Relaxed structures from a DFT study of these cases:
- Sn on Ga's site near the interface of amorphous SiO2 on amorphous InGaZnO4 (model 2)
- Sn on Ga's site with added H near the interface of amorphous SiO2 on amorphous InGaZnO4 (model 2)

They can include metastable forms and reference structures, such as a clean host or a free molecule. Learned potentials proposed many of the starting structures, and made any amorphous part.

A periodic cell (Ga19HIn20O150Si35SnZn20, charge +2), relaxed in r2SCAN:
246
Lattice="11 0 0 0 11 0 0 0 26.7144" pbc="T T T"
In 10.984 9.01 0.032
In 8.395 5.757 0.067
Zn 9.012 1.143 0.205
O 6.979 1.435 0.179
O 3.535 9.03 0.152
O 7.247 3.93 0.55
Zn 10.735 3.49 0.583
O 6.719 6.881 0.738
Zn 5.859 0.125 0.915
O 6.768 9.449 0.899
O 9.72 10.525 0.971
Ga 2.538 10.486 1.067
Zn 2.67 7.538 1.214
O 9.738 7.791 1.283
Zn 2.365 2.535 1.661
O 3.957 6.217 1.695
O 4.204 0.054 1.782
O 9.576 2.395 1.824
O 1.438 9.152 1.801
O 1.032 4.071 1.988
O 1.583 0.836 2.109
O 9.09 5.308 2.091
In 8.486 9.213 2.225
Zn 10.732 6.508 2.27
Zn 10.548 0.689 2.403
In 7.905 3.424 2.577
In 5.727 6.643 2.57
O 1.474 6.795 2.947
O 3.47 3.269 3.007
In 2.831 5.212 3.165
O 6.613 2.017 3.403
O 7.468 7.638 3.436
Ga 4.546 10.253 3.439
O 8.947 10.792 3.539
O 6.772 5.066 3.649
Ga 1.606 8.555 3.609
In 0.058 3.56 3.735
O 3.515 8.745 3.707
O 6.346 10.187 3.739
Ga 8.511 5.993 3.802
Zn 4.811 2.372 3.991
Zn 1.913 0.743 4.102
O 0.239 1.636 4.342
Ga 7.372 0.642 4.399
O 9.171 4.035 4.41
O 4.432 6.233 4.425
O 3.807 0.612 4.48
O 10.05 6.741 4.455
O 0.897 9.978 4.596
Zn 10.118 0.109 5.127
O 1.551 4.599 5.098
Zn 6.877 8.684 5.061
Ga 5.751 5.144 5.309
Ga 3.701 7.702 5.429
O 1.777 7.752 5.538
O 4.62 3.623 5.612
O 8.621 1.295 5.659
O 5.017 9.009 5.938
Ga 2.81 3.645 6.147
In 0.28 6.282 6.077
O 6.661 6.745 6.114
O 6.149 0.898 6.218
O 8.244 9.529 6.151
In 9.083 3.189 6.394
O 7.081 4.245 6.432
Ga 1.077 9.445 6.436
In 4.252 0.042 6.484
O 2.546 1.821 6.569
O 0.001 10.954 6.925
Zn 6.152 2.652 7.093
O 9.599 5.245 7.115
O 3.961 6.72 7.052
Ga 7.826 5.806 7.201
Zn 7.827 0.334 7.275
O 2.668 9.827 7.262
Ga 0.912 1.434 7.448
Zn 5.566 7.8 7.429
O 10.899 2.958 7.475
O 10.854 8.315 7.458
Ga 9.043 8.799 7.586
O 2.856 4.16 7.921
O 8.038 2.259 8.111
O 1.046 6.109 8.198
Ga 2.943 5.992 8.363
O 8.26 7.271 8.355
O 4.374 0.467 8.594
Zn 3.301 2.357 8.623
Zn 0.02 4.489 8.645
O 5.352 2.828 8.836
O 8.359 10.058 8.812
O 6.833 5.388 9.119
O 5.437 8.602 9.11
O 1.632 1.438 9.179
H 6.425 6.264 9.245
Ga 0.657 7.858 9.217
In 3.533 9.606 9.168
O 2.552 7.741 9.583
Ga 8.516 2.684 9.804
O 4.109 5.787 9.863
Ga 8.825 6.234 9.856
O 0.532 9.633 10.014
Zn 9.819 10.545 10.032
O 9.375 4.429 10.091
Sn 5.359 4.275 10.157
O 9.831 1.498 10.314
O 10.366 7.154 10.302
In 7.028 8.979 10.36
In 5.071 1.153 10.451
Ga 0.579 1.995 10.548
O 3.866 2.956 10.827
O 0.932 3.825 10.833
O 7.172 2.345 11.066
O 3.543 10.596 11.088
Ga 3.655 7.103 11.202
O 7.853 7.106 11.168
O 6.141 10.642 11.342
O 8.726 9.759 11.554
Ga 2.578 3.946 11.703
In 1.569 10.154 11.744
O 5.268 7.879 11.93
Zn 10.496 4.687 11.972
O 5.816 4.762 12.002
O 0.97 1.152 12.114
O 2.91 5.701 12.272
In 9.654 7.995 12.311
O 2.665 8.295 12.304
In 7.648 0.485 12.43
In 6.694 6.482 12.848
Zn 6.946 3.414 12.854
O 10.739 6.321 12.88
In 4.342 9.612 12.896
Zn 1.437 7.042 13.233
O 0.292 9.103 13.295
O 2.573 3.402 13.435
O 6.188 1.816 13.502
O 8.136 4.807 13.512
O 10.343 3.49 13.639
O 9.045 0.792 13.805
O 2.439 10.503 13.811
In 0.924 2.099 13.95
O 8.152 7.656 13.852
O 5.602 10.475 14.241
In 3.478 5.062 14.294
O 5.279 6.233 14.452
Si 1.128 9.867 14.497
Si 9.187 4.153 14.607
Si 5.615 0.992 14.802
O 0.175 0.095 15.004
Si 9.525 0.053 15.135
O 2.175 6.503 15.088
O 4.16 1.557 15.247
O 8.915 9.588 15.335
O 8.238 3.093 15.393
Si 8.158 8.175 15.394
O 4.012 8.256 15.605
O 1.415 8.905 15.746
O 1.648 2.5 15.763
O 9.855 5.051 15.784
Si 5.287 7.255 15.752
O 6.595 8.161 15.839
O 6.616 1.178 16.071
Si 2.512 7.771 16.073
Si 3.171 2.422 16.178
O 3.882 3.997 16.173
O 9.221 0.898 16.462
Si 7.987 1.933 16.5
O 8.918 7.306 16.496
O 5.058 6.25 16.993
Si 9.397 5.894 17.106
Si 4.636 4.763 17.464
O 2.544 7.535 17.647
O 3.179 1.95 17.702
O 5.914 3.917 17.872
O 8.192 5.158 17.894
O 8.009 2.511 17.996
O 10.557 6.192 18.181
O 0.751 0.786 18.423
Si 7.399 3.901 18.53
O 3.607 4.833 18.672
Si 2.018 1.775 18.817
Si 2.573 7.929 19.226
O 1.395 3.194 19.27
O 9.865 9.78 19.262
O 2.987 9.465 19.48
Si 10.85 0.057 19.579
Si 10.85 6.557 19.745
O 1.128 7.535 19.804
O 2.887 1.089 20
O 3.65 7.046 20.023
O 7.381 3.914 20.134
Si 3.777 5.454 20.175
O 9.912 1.141 20.36
O 0.106 5.148 20.519
O 9.677 7.433 20.453
Si 9.278 8.997 20.609
O 0.951 10.515 20.65
Si 2.549 10.611 20.555
Si 1.242 3.995 20.671
O 5.238 5.22 20.74
O 7.685 9.056 20.959
O 2.631 4.75 21.056
Si 6.489 4.456 21.381
Si 9.374 0.596 21.8
O 0.968 2.864 21.793
O 9.805 9.984 21.844
O 7.752 0.543 21.901
O 3.173 10.485 22.01
Si 7.224 10.014 22.216
O 5.896 3.236 22.256
O 7.323 5.494 22.258
O 5.633 9.871 22.312
O 10.019 1.517 22.957
Si 4.398 10.608 23.029
Si 0.445 2.258 23.183
O 4.882 1.099 23.404
O 9.598 4.967 23.409
O 8.823 7.396 23.374
Si 8.249 5.879 23.519
Si 5.322 2.626 23.616
O 7.818 9.723 23.71
O 1.374 1.206 24.021
O 3.966 3.367 24.183
O 0.464 3.465 24.248
O 0.921 5.998 24.282
Si 8.861 8.669 24.372
O 3.9 9.916 24.396
Si 10.764 4.881 24.495
O 6.466 2.812 24.768
O 3.192 7.344 24.807
O 10.297 9.189 24.826
O 7.536 5.633 24.921
Si 2.041 6.359 25.389
O 5.573 8.276 25.444
Si 3.998 8.642 25.365
Si 1.202 1.247 25.641
Si 3.465 3.517 25.707
O 8.164 8.181 25.792
O 2.743 4.947 25.919
O 10.228 4.898 26.055
O 10.785 1.805 26.207
O 1.527 10.783 26.244
O 2.382 2.345 26.25
Si 6.364 2.895 26.383
Si 6.734 8.222 26.53
O 1.29 7.124 26.607
O 4.755 3.171 26.682

A periodic cell (Ga19HIn20O150Si35SnZn20), relaxed in r2SCAN:
246
Lattice="11 0 0 0 11 0 0 0 26.7144" pbc="T T T"
In 8.418 5.785 0.116
In 10.995 9.006 0.064
Zn 9.034 1.125 0.23
O 6.995 1.44 0.152
O 3.517 9.023 0.157
Zn 10.728 3.489 0.606
O 7.247 3.944 0.552
O 6.717 6.905 0.758
O 6.795 9.477 0.92
Zn 5.913 0.181 1.018
O 9.748 10.51 0.997
Ga 2.547 10.492 1.107
Zn 2.666 7.529 1.246
O 9.72 7.761 1.273
Zn 2.364 2.517 1.72
O 3.964 6.208 1.704
O 4.234 0.014 1.803
O 9.546 2.375 1.784
O 1.437 9.149 1.816
O 1.033 4.041 2
O 9.092 5.287 2.101
O 1.635 0.819 2.159
In 8.484 9.182 2.271
Zn 10.574 0.688 2.44
Zn 10.707 6.54 2.363
In 7.891 3.389 2.584
In 5.725 6.624 2.605
O 1.495 6.805 2.938
O 3.534 3.284 2.977
In 2.838 5.206 3.191
O 6.601 1.933 3.344
O 7.469 7.589 3.475
Ga 4.562 10.211 3.464
O 8.938 10.76 3.544
O 6.748 5.021 3.642
Ga 1.635 8.559 3.641
O 3.536 8.705 3.716
In 0.051 3.577 3.765
Ga 8.5 5.931 3.839
O 6.36 10.121 3.77
Zn 4.82 2.341 4.016
O 0.158 1.607 4.231
Zn 1.924 0.808 4.278
Ga 7.359 0.605 4.43
O 9.139 4.017 4.388
O 10.075 6.71 4.401
O 3.868 0.574 4.503
O 4.431 6.204 4.452
O 0.926 9.983 4.622
Zn 10.103 0.063 5.134
O 1.538 4.606 5.054
Zn 6.868 8.611 5.139
Ga 5.746 5.088 5.336
Ga 3.704 7.651 5.484
O 8.64 1.292 5.633
O 4.573 3.589 5.604
O 1.784 7.744 5.554
O 5.02 8.928 5.986
Ga 2.757 3.567 6.1
In 0.252 6.297 6.106
O 8.292 9.491 6.123
O 6.196 0.877 6.206
O 6.637 6.657 6.177
O 2.331 1.76 6.251
In 9.062 3.184 6.404
O 7.065 4.165 6.389
Ga 1.085 9.459 6.468
In 4.329 10.996 6.512
O 10.976 10.946 6.926
O 9.603 5.26 7.012
O 3.908 6.637 7.104
Zn 6.173 2.601 7.198
Zn 7.895 0.317 7.283
Ga 7.816 5.712 7.3
O 2.684 9.868 7.274
Ga 0.887 1.448 7.42
O 10.881 2.98 7.458
O 10.87 8.304 7.454
Zn 5.539 7.679 7.55
Ga 9.037 8.75 7.592
O 2.7 4.066 7.862
O 8.04 2.186 8.105
O 1.017 6.116 8.229
Ga 2.864 5.886 8.384
O 8.228 7.272 8.369
O 4.407 0.673 8.563
Zn 0.149 4.419 8.739
O 8.397 10.051 8.789
Zn 3.304 2.478 8.857
O 5.355 3.128 8.865
H 5.684 6.444 8.995
O 5.461 8.915 8.966
O 1.637 1.412 9.106
O 7.587 4.849 9.06
Ga 0.672 7.872 9.241
In 3.536 9.76 9.188
O 2.595 7.798 9.601
Ga 8.575 2.837 9.742
Sn 5.647 4.867 9.752
Ga 8.837 6.136 9.847
O 0.524 9.637 10.016
Zn 9.84 10.625 9.986
O 3.65 5.453 10.062
O 9.902 1.567 10.168
O 9.67 4.398 10.229
O 10.347 7.164 10.281
In 7.032 8.965 10.29
In 5.277 1.363 10.415
Ga 0.649 2.038 10.509
O 3.736 2.665 10.816
O 1.113 3.841 10.79
O 7.317 2.249 11.041
O 7.856 7.094 11.137
O 3.495 10.648 11.065
Ga 3.538 7.138 11.216
O 6.119 10.656 11.311
Ga 2.843 4.078 11.532
O 8.735 9.766 11.508
O 5.872 4.81 11.733
In 1.553 10.183 11.749
O 5.234 7.863 11.8
Zn 10.686 4.708 11.958
O 0.845 1.137 12.081
In 9.652 7.992 12.254
In 7.693 0.485 12.361
O 2.866 5.811 12.389
O 2.669 8.38 12.366
Zn 6.917 3.433 12.653
In 4.402 9.701 12.745
In 6.668 6.473 12.783
O 10.755 6.353 12.89
O 2.681 3.447 13.313
Zn 1.42 7.126 13.291
O 0.283 9.127 13.33
O 6.197 1.857 13.444
O 8.075 4.766 13.511
O 10.378 3.51 13.614
O 8.973 0.777 13.845
In 1.049 2.159 13.835
O 8.14 7.637 13.817
O 2.4 10.628 13.806
O 5.571 10.507 14.207
In 3.407 5.091 14.308
O 5.261 6.252 14.413
Si 1.126 9.938 14.5
Si 9.188 4.14 14.557
Si 5.617 1.035 14.73
O 0.153 0.136 15.031
Si 9.514 0.04 15.142
O 4.168 1.603 15.206
O 2.143 6.539 15.16
O 8.956 9.547 15.325
O 8.31 3.077 15.419
Si 8.158 8.16 15.353
O 4.023 8.277 15.62
O 1.676 2.602 15.685
O 9.849 5.069 15.737
Si 5.292 7.273 15.707
O 6.594 8.187 15.797
O 1.456 8.988 15.76
O 6.59 1.216 16.029
Si 3.185 2.463 16.132
Si 2.521 7.827 16.086
O 3.903 4.028 16.179
O 9.165 0.828 16.5
Si 7.979 1.915 16.484
O 8.867 7.284 16.494
O 5.096 6.273 16.969
Si 9.401 5.883 17.069
Si 4.658 4.8 17.45
O 3.155 1.954 17.65
O 2.562 7.588 17.667
O 5.919 3.948 17.897
O 8.243 5.119 17.907
O 7.971 2.478 17.997
O 10.565 6.212 18.148
O 0.75 0.796 18.411
Si 7.411 3.886 18.529
O 3.625 4.878 18.662
Si 2.02 1.787 18.782
Si 2.579 7.95 19.241
O 1.401 3.203 19.253
O 9.884 9.783 19.262
O 2.999 9.481 19.516
Si 10.856 0.072 19.57
Si 10.854 6.565 19.713
O 1.128 7.549 19.804
O 2.902 1.112 19.965
O 7.388 3.912 20.14
O 3.646 7.063 20.054
Si 3.788 5.469 20.172
O 9.909 1.148 20.35
O 9.68 7.434 20.436
O 0.116 5.156 20.492
Si 9.29 9 20.604
Si 2.562 10.65 20.557
Si 1.25 3.999 20.656
O 5.247 5.233 20.749
O 0.963 10.559 20.653
O 2.641 4.748 21.042
O 7.696 9.063 20.96
Si 6.494 4.452 21.385
Si 9.386 0.6 21.795
O 0.974 2.869 21.781
O 9.819 9.989 21.836
O 7.763 0.548 21.897
O 3.194 10.554 22.011
O 5.884 3.228 22.246
Si 7.236 10.02 22.222
O 7.323 5.474 22.288
O 5.644 9.878 22.316
O 10.034 1.521 22.946
Si 4.412 10.619 23.045
Si 0.462 2.262 23.182
O 4.919 1.096 23.44
O 9.615 4.986 23.412
O 8.807 7.406 23.375
Si 8.257 5.881 23.542
Si 5.334 2.635 23.627
O 7.84 9.738 23.709
O 1.386 1.21 24.022
O 3.972 3.367 24.183
O 0.476 3.476 24.232
O 0.939 6.001 24.284
Si 8.865 8.671 24.388
O 3.889 9.902 24.384
Si 10.777 4.889 24.506
O 6.488 2.848 24.758
O 3.217 7.338 24.806
O 10.308 9.168 24.84
O 7.567 5.644 24.954
Si 2.058 6.363 25.396
Si 3.999 8.645 25.382
O 5.581 8.309 25.464
Si 1.217 1.249 25.651
Si 3.473 3.514 25.715
O 8.155 8.2 25.797
O 2.759 4.948 25.916
O 10.239 4.897 26.057
O 10.795 1.809 26.192
O 2.392 2.347 26.245
O 1.547 10.791 26.259
Si 6.383 2.907 26.38
O 1.305 7.133 26.601
Si 6.736 8.249 26.56
O 4.771 3.166 26.669

A periodic cell (Ga19HIn20O150Si35SnZn20, charge +2), relaxed in r2SCAN:
246
Lattice="11 0 0 0 11 0 0 0 26.7144" pbc="T T T"
In 10.988 9.015 0.038
In 8.4 5.766 0.072
Zn 9.021 1.145 0.209
O 6.989 1.442 0.169
O 3.537 9.031 0.156
O 7.251 3.938 0.548
Zn 10.738 3.501 0.582
O 6.725 6.892 0.748
Zn 5.873 0.139 0.92
O 6.779 9.459 0.908
O 9.729 10.527 0.971
Ga 2.546 10.49 1.072
Zn 2.667 7.538 1.221
O 9.744 7.798 1.294
Zn 2.364 2.544 1.663
O 3.961 6.227 1.712
O 4.216 0.055 1.782
O 9.582 2.403 1.827
O 1.459 9.155 1.82
O 1.035 4.077 1.983
O 1.598 0.839 2.114
O 9.09 5.317 2.094
In 8.49 9.21 2.243
Zn 10.73 6.523 2.3
Zn 10.561 0.691 2.402
In 7.904 3.428 2.574
In 5.731 6.655 2.583
O 3.471 3.274 3.008
O 1.483 6.802 2.957
In 2.838 5.22 3.185
O 6.614 2 3.375
Ga 4.558 10.261 3.438
O 7.465 7.632 3.464
O 8.958 10.803 3.523
O 6.766 5.064 3.641
Ga 1.637 8.556 3.631
In 0.06 3.557 3.725
Ga 8.511 5.986 3.816
O 3.543 8.755 3.76
O 6.349 10.167 3.761
Zn 4.819 2.37 3.98
Zn 1.93 0.75 4.116
O 0.246 1.633 4.33
Ga 7.382 0.633 4.381
O 9.182 4.064 4.405
O 10.056 6.751 4.449
O 3.827 0.61 4.491
O 4.43 6.242 4.451
O 0.915 9.983 4.61
Zn 10.124 0.11 5.125
O 1.545 4.598 5.09
Zn 6.848 8.656 5.106
Ga 5.754 5.142 5.305
Ga 3.725 7.707 5.484
O 8.636 1.335 5.615
O 4.611 3.619 5.591
O 1.793 7.751 5.555
Ga 2.802 3.614 6.118
In 0.263 6.289 6.077
O 5.046 8.987 6.053
O 8.287 9.547 6.059
O 6.164 0.886 6.208
O 6.617 6.718 6.183
In 9.071 3.235 6.382
O 7.075 4.221 6.382
Ga 1.095 9.455 6.445
In 4.268 0.033 6.504
O 2.541 1.794 6.537
O 0.011 10.964 6.936
Zn 6.149 2.649 7.05
O 3.939 6.73 7.112
Zn 7.874 0.396 7.221
O 9.531 5.307 7.176
Ga 7.705 5.758 7.343
O 2.679 9.82 7.293
Ga 0.913 1.467 7.435
O 10.907 3.002 7.433
O 10.857 8.3 7.426
Ga 9.056 8.786 7.483
Zn 5.555 7.736 7.578
O 2.84 4.123 7.887
O 8.065 2.279 8.092
O 1.021 6.096 8.2
Ga 2.902 5.926 8.348
O 8.145 7.426 8.39
O 4.4 0.452 8.629
Zn 10.904 4.528 8.634
Zn 3.331 2.368 8.658
O 8.482 10.156 8.681
O 5.357 2.858 8.777
O 7.087 5.225 9.117
O 1.649 1.44 9.164
Ga 0.591 7.813 9.203
In 3.505 9.618 9.209
O 5.413 8.561 9.292
O 2.489 7.733 9.63
Ga 8.538 2.729 9.779
O 4.005 5.727 9.883
Ga 8.64 6.19 9.859
Zn 9.941 10.628 9.908
Sn 5.465 4.385 10.018
O 0.567 9.603 9.976
In 7.281 9.076 10.088
O 9.442 4.417 10.161
O 10.245 7.131 10.241
O 9.875 1.538 10.256
In 5.16 1.172 10.453
Ga 0.613 2.022 10.538
O 3.973 2.958 10.794
O 1.01 3.809 10.877
H 5.369 8.031 10.937
O 7.225 2.27 11.046
O 3.524 10.57 11.14
Ga 3.385 7.014 11.196
O 7.782 7.194 11.187
O 6.212 10.566 11.236
O 8.849 9.803 11.437
Ga 2.675 3.876 11.699
In 1.514 10.137 11.747
Zn 10.532 4.68 11.94
O 5.869 4.751 11.92
O 5.09 7.757 11.851
O 0.946 1.134 12.102
In 9.63 7.996 12.247
In 7.693 0.444 12.348
O 2.815 5.647 12.322
O 2.591 8.265 12.39
Zn 6.929 3.359 12.789
In 6.755 6.399 12.849
O 10.693 6.323 12.857
In 4.218 9.62 12.951
Zn 1.349 7.027 13.349
O 0.235 9.109 13.303
O 6.169 1.76 13.444
O 2.666 3.323 13.437
O 8.114 4.75 13.516
O 10.357 3.476 13.634
O 8.987 0.751 13.819
O 8.144 7.651 13.836
O 2.382 10.516 13.836
In 0.948 2.087 13.932
O 5.563 10.43 14.215
In 3.455 5.036 14.307
O 5.245 6.276 14.368
Si 1.073 9.861 14.507
Si 9.193 4.118 14.602
Si 5.605 0.959 14.758
O 0.141 0.095 15.02
Si 9.492 0.03 15.146
O 2.157 6.467 15.137
O 4.157 1.519 15.233
O 8.252 3.068 15.409
Si 8.142 8.152 15.384
O 8.92 9.551 15.355
O 3.979 8.262 15.553
Si 5.263 7.266 15.694
O 1.374 8.871 15.733
O 1.653 2.496 15.752
O 9.86 5.039 15.767
O 6.57 8.166 15.805
O 6.606 1.148 16.026
Si 2.498 7.768 16.08
Si 3.178 2.397 16.163
O 3.897 3.97 16.162
O 9.19 0.861 16.48
Si 7.963 1.902 16.497
O 8.861 7.258 16.491
O 5.032 6.241 16.916
Si 9.401 5.868 17.098
Si 4.633 4.766 17.445
O 3.182 1.935 17.69
O 2.575 7.573 17.654
O 5.917 3.946 17.875
O 8.236 5.1 17.909
O 7.95 2.461 18
O 10.566 6.21 18.157
O 0.756 0.782 18.419
Si 7.398 3.873 18.539
O 3.603 4.859 18.649
Si 2.022 1.772 18.81
Si 2.586 7.943 19.239
O 1.4 3.194 19.256
O 9.872 9.779 19.26
O 3.001 9.476 19.502
Si 10.854 0.058 19.578
Si 10.856 6.563 19.728
O 1.135 7.541 19.792
O 2.891 1.099 20
O 3.658 7.051 20.031
O 7.382 3.889 20.142
Si 3.783 5.456 20.163
O 9.915 1.143 20.354
O 9.683 7.433 20.442
O 0.114 5.151 20.496
Si 9.282 8.998 20.608
Si 2.554 10.626 20.566
Si 1.247 3.995 20.659
O 5.247 5.212 20.714
O 0.957 10.523 20.652
O 2.638 4.746 21.04
O 7.689 9.056 20.96
Si 6.488 4.449 21.38
Si 9.378 0.598 21.797
O 0.97 2.87 21.785
O 9.81 9.986 21.84
O 7.757 0.545 21.898
O 3.176 10.509 22.022
Si 7.228 10.016 22.218
O 5.881 3.237 22.254
O 7.32 5.488 22.259
O 5.636 9.877 22.313
O 10.025 1.52 22.95
Si 4.405 10.614 23.04
Si 0.45 2.263 23.18
O 4.894 1.1 23.423
O 9.603 4.978 23.404
O 8.813 7.401 23.369
Si 8.248 5.881 23.519
Si 5.322 2.632 23.622
O 7.825 9.729 23.711
O 1.377 1.212 24.021
O 3.964 3.371 24.185
O 0.465 3.473 24.241
O 0.928 6.004 24.282
Si 8.863 8.67 24.374
O 3.902 9.915 24.399
Si 10.767 4.889 24.492
O 6.471 2.83 24.764
O 3.203 7.344 24.811
O 10.303 9.181 24.826
O 7.541 5.636 24.924
Si 2.045 6.364 25.392
Si 4.004 8.643 25.372
O 5.581 8.286 25.452
Si 1.206 1.251 25.643
Si 3.468 3.522 25.711
O 8.169 8.184 25.796
O 2.746 4.952 25.924
O 10.229 4.905 26.05
O 10.789 1.813 26.206
O 1.531 10.787 26.248
O 2.385 2.349 26.25
Si 6.37 2.904 26.38
Si 6.741 8.231 26.54
O 1.293 7.133 26.607
O 4.76 3.174 26.681

A periodic cell (Ga19HIn20O150Si35SnZn20, charge +2), relaxed in r2SCAN:
246
Lattice="11 0 0 0 11 0 0 0 26.7144" pbc="T T T"
In 10.977 8.969 0.004
In 8.414 5.756 0.08
Zn 8.992 1.138 0.169
O 6.974 1.421 0.183
O 3.524 9.02 0.155
Zn 10.732 3.489 0.609
O 7.274 3.909 0.557
O 6.731 6.878 0.731
Zn 5.846 0.12 0.936
O 6.747 9.439 0.899
O 9.67 10.485 0.888
Ga 2.528 10.472 1.085
Zn 2.672 7.513 1.212
O 9.737 7.766 1.273
Zn 2.367 2.523 1.662
O 3.971 6.195 1.684
O 4.179 0.062 1.801
O 1.407 9.155 1.792
O 9.622 2.356 1.871
O 1.043 4.054 1.997
O 9.114 5.289 2.087
O 1.532 0.841 2.169
In 8.476 9.194 2.212
Zn 10.549 0.587 2.283
Zn 10.743 6.5 2.286
In 7.94 3.408 2.591
In 5.744 6.627 2.56
O 1.505 6.795 2.914
O 3.474 3.245 3.007
In 2.858 5.203 3.177
O 6.625 2.006 3.392
O 7.489 7.627 3.432
Ga 4.568 10.26 3.46
O 9.01 10.801 3.493
O 6.804 5.056 3.625
Ga 1.601 8.551 3.596
O 3.514 8.762 3.699
O 6.383 10.187 3.708
In 0.112 3.507 3.751
Ga 8.54 5.973 3.812
Zn 4.826 2.371 4.009
Zn 1.953 0.759 4.135
Ga 7.403 0.641 4.387
O 9.228 4.041 4.401
O 4.469 6.248 4.403
O 10.08 6.752 4.43
O 3.846 0.603 4.525
O 0.879 9.996 4.554
O 0.428 1.756 4.711
Zn 6.917 8.67 5.048
Zn 10.182 0.179 5.081
O 1.597 4.645 5.107
Ga 5.801 5.137 5.289
Ga 3.708 7.714 5.398
O 1.77 7.766 5.505
O 8.668 1.325 5.607
O 4.641 3.655 5.58
O 5.058 9.006 5.914
In 0.276 6.274 6.077
O 6.699 6.689 6.118
O 8.268 9.537 6.13
O 6.213 0.87 6.22
Ga 2.858 3.706 6.166
In 9.152 3.212 6.395
O 7.127 4.194 6.367
Ga 1.046 9.449 6.382
In 4.332 0.008 6.536
O 2.656 1.887 6.639
O 0.013 10.971 6.934
O 3.963 6.76 7.015
Zn 6.24 2.627 7.082
O 9.606 5.259 7.137
Zn 7.937 0.351 7.245
O 2.639 9.87 7.186
Ga 0.957 1.48 7.337
Ga 7.77 5.722 7.325
Zn 5.604 7.773 7.368
O 10.875 8.321 7.449
O 10.959 2.989 7.526
Ga 9.051 8.758 7.552
O 2.933 4.237 7.939
O 8.12 2.242 8.09
O 1.067 6.122 8.211
O 8.227 7.311 8.347
Ga 2.97 6.074 8.358
O 4.367 0.419 8.639
Zn 3.361 2.425 8.618
Zn 0.017 4.527 8.693
O 5.407 2.829 8.795
O 8.441 10.071 8.785
O 1.712 1.309 9.14
O 7.16 5.157 9.106
O 5.565 8.48 9.128
Ga 0.646 7.798 9.214
In 2.804 10.11 9.232
H 5.253 7.682 9.586
O 2.549 7.829 9.569
Ga 8.581 2.736 9.779
O 4.236 5.955 9.794
Ga 8.696 6.19 9.855
Sn 5.495 4.412 9.996
O 0.69 9.696 9.999
Zn 9.92 10.59 9.968
O 9.916 1.522 10.23
O 9.496 4.431 10.16
O 10.273 7.221 10.254
In 7.206 9.035 10.309
In 5.131 1.188 10.442
Ga 0.661 1.982 10.502
O 3.954 3.039 10.736
O 1.028 3.794 10.79
O 7.275 2.293 11.057
Ga 3.569 7.167 11.196
O 7.844 7.16 11.2
O 3.47 10.732 11.176
O 6.185 10.618 11.302
O 8.856 9.81 11.527
Ga 2.669 3.954 11.664
Zn 10.545 4.665 11.935
O 5.863 4.783 11.902
O 5.203 7.888 11.907
In 1.507 10.169 11.934
O 0.927 1.17 12.124
O 2.909 5.724 12.232
In 9.638 7.97 12.316
O 2.62 8.338 12.341
In 7.702 0.52 12.379
Zn 6.937 3.427 12.788
O 10.765 6.314 12.829
In 6.645 6.502 12.826
In 4.363 9.646 12.839
Zn 1.411 7.079 13.288
O 6.184 1.818 13.448
O 2.59 3.419 13.402
O 0.264 9.076 13.419
O 8.096 4.817 13.52
O 10.328 3.514 13.621
O 9.039 0.792 13.821
O 8.131 7.655 13.849
In 0.911 2.138 13.942
O 2.399 10.508 13.92
O 5.56 10.493 14.234
In 3.445 5.086 14.286
O 5.239 6.257 14.44
Si 9.164 4.167 14.592
Si 1.098 9.871 14.622
Si 5.594 1.021 14.758
O 0.142 0.11 15.076
O 2.148 6.521 15.111
Si 9.492 0.055 15.159
O 4.143 1.608 15.194
O 8.892 9.584 15.34
O 8.248 3.095 15.398
Si 8.134 8.174 15.391
O 3.985 8.263 15.646
O 1.637 2.558 15.745
O 9.839 5.071 15.766
Si 5.263 7.268 15.752
O 6.569 8.176 15.825
O 1.388 8.908 15.866
O 6.576 1.216 16.041
Si 2.498 7.767 16.126
Si 3.162 2.449 16.154
O 3.869 4.022 16.174
O 9.16 0.88 16.488
Si 7.952 1.942 16.496
O 8.882 7.305 16.503
O 5.065 6.256 16.992
Si 9.382 5.895 17.099
Si 4.625 4.778 17.468
O 3.163 1.937 17.666
O 2.554 7.485 17.691
O 5.896 3.928 17.889
O 8.191 5.149 17.897
O 7.972 2.507 17.998
O 10.55 6.194 18.169
O 0.746 0.766 18.408
Si 7.385 3.903 18.536
O 3.596 4.846 18.678
Si 2.014 1.758 18.793
O 1.39 3.173 19.257
Si 2.565 7.905 19.264
O 9.869 9.76 19.255
O 2.981 9.443 19.502
Si 10.847 0.044 19.57
Si 10.836 6.54 19.739
O 1.112 7.52 19.825
O 2.894 1.074 19.969
O 7.379 3.914 20.141
O 3.632 7.029 20.081
Si 3.764 5.434 20.193
O 9.902 1.126 20.347
O 9.658 7.412 20.446
O 0.092 5.123 20.502
Si 9.27 8.98 20.598
Si 2.547 10.61 20.553
Si 1.228 3.969 20.659
O 0.949 10.522 20.65
O 5.223 5.191 20.757
O 7.674 9.045 20.946
O 2.615 4.717 21.059
Si 6.482 4.436 21.39
Si 9.366 0.579 21.787
O 0.953 2.836 21.781
O 9.796 9.967 21.832
O 7.744 0.532 21.886
O 3.17 10.513 22.013
Si 7.214 10.004 22.203
O 5.901 3.207 22.262
O 7.305 5.475 22.279
O 5.623 9.859 22.307
O 10.012 1.491 22.952
Si 4.395 10.601 23.034
Si 0.437 2.235 23.176
O 4.899 1.078 23.435
O 9.591 4.958 23.414
O 8.805 7.386 23.366
Si 8.242 5.868 23.528
Si 5.332 2.609 23.628
O 7.815 9.719 23.696
O 1.365 1.191 24.029
O 3.973 3.349 24.192
O 0.455 3.445 24.238
O 0.921 5.977 24.278
Si 8.856 8.663 24.356
O 3.885 9.9 24.393
Si 10.761 4.862 24.494
O 6.476 2.811 24.777
O 3.189 7.332 24.805
O 10.304 9.163 24.797
O 7.544 5.633 24.94
Si 2.04 6.344 25.383
O 5.564 8.265 25.442
Si 3.99 8.631 25.367
Si 1.196 1.249 25.648
Si 3.473 3.509 25.714
O 8.161 8.198 25.785
O 2.745 4.936 25.918
O 10.236 4.879 26.057
O 10.778 1.805 26.219
O 2.382 2.339 26.261
O 1.52 10.794 26.272
Si 6.371 2.891 26.393
Si 6.731 8.218 26.522
O 1.289 7.112 26.599
O 4.762 3.168 26.69
